Relaxed structures: LaAgF4

In LaAgF4, a fraction x of the La atoms was replaced by Sc. Every composition used one cell of 12 atoms with 2 of these sites, and the atoms and the lattice relaxed.

LaAgF4 (P4/mmm), relaxed in MS1 (VASP):
{"group": "P4/mmm", "cell": {"a": 4.079, "c": 5.869}, "sites": [["Ag", "1a", 0, 0, 0], ["F", "4i", 0, 0.5, 0.2737], ["La", "1d", 0.5, 0.5, 0.5]]}

LaAgF4 (P4/mmm), relaxed in r2SCAN+D3(BJ)-ATM (our DFT code):
{"group": "P4/mmm", "cell": {"a": 4.06, "c": 5.75}, "sites": [["Ag", "1a", 0, 0, 0], ["F", "4i", 0, 0.5, 0.2686], ["La", "1d", 0.5, 0.5, 0.5]]}

LaAgF4 (P4/mmm), relaxed in BLYP (SIESTA):
{"group": "P4/mmm", "cell": {"a": 4.122, "c": 5.94}, "sites": [["Ag", "1a", 0, 0, 0], ["F", "4i", 0, 0.5, 0.2731], ["La", "1d", 0.5, 0.5, 0.5]]}

LaScAg2F8 (I4/mmm), unstable to distortion according to a learned potential, relaxed in PBEsol (our DFT code):
{"group": "I4/mmm", "cell": {"a": 5.425, "c": 11.458}, "sites": [["Ag", "4d", 0, 0.5, 0.25], ["F", "16m", 0.2314, 0.2314, 0.392], ["La", "2a", 0, 0, 0], ["Sc", "2b", 0, 0, 0.5]]}

LaScAg2F8 (I4/mmm), unstable to distortion according to a learned potential, relaxed in MS1 (VASP):
{"group": "I4/mmm", "cell": {"a": 5.479, "c": 11.685}, "sites": [["Ag", "4d", 0, 0.5, 0.25], ["F", "16m", 0.2322, 0.2322, 0.3933], ["La", "2a", 0, 0, 0], ["Sc", "2b", 0, 0, 0.5]]}

LaScAg2F8 (I4/mmm), unstable to distortion according to a learned potential, relaxed in r2SCAN+D3(BJ)-ATM (our DFT code):
{"group": "I4/mmm", "cell": {"a": 5.442, "c": 11.453}, "sites": [["Ag", "4d", 0, 0.5, 0.25], ["F", "16m", 0.2308, 0.2308, 0.3916], ["La", "2a", 0, 0, 0], ["Sc", "2b", 0, 0, 0.5]]}

LaScAg2F8 (I4/mmm), unstable to distortion according to a learned potential, relaxed in BLYP (SIESTA):
{"group": "I4/mmm", "cell": {"a": 5.54, "c": 11.805}, "sites": [["Ag", "4d", 0, 0.5, 0.25], ["F", "16m", 0.2319, 0.2319, 0.3932], ["La", "2a", 0, 0, 0], ["Sc", "2b", 0, 0, 0.5]]}

ScAgF4 (P4/mmm), relaxed in r2SCAN (our DFT code):
{"group": "P4/mmm", "cell": {"a": 3.584, "c": 5.902}, "sites": [["Ag", "1a", 0, 0, 0], ["F", "4i", 0, 0.5, 0.2984], ["Sc", "1d", 0.5, 0.5, 0.5]]}

ScAgF4 (P4/mmm), relaxed in r2SCAN+D3(BJ)-ATM (our DFT code):
{"group": "P4/mmm", "cell": {"a": 3.576, "c": 5.883}, "sites": [["Ag", "1a", 0, 0, 0], ["F", "4i", 0, 0.5, 0.298], ["Sc", "1d", 0.5, 0.5, 0.5]]}

ScAgF4 (P4/mmm), relaxed in BLYP (SIESTA):
{"group": "P4/mmm", "cell": {"a": 3.659, "c": 6.036}, "sites": [["Ag", "1a", 0, 0, 0], ["F", "4i", 0, 0.5, 0.3], ["Sc", "1d", 0.5, 0.5, 0.5]]}
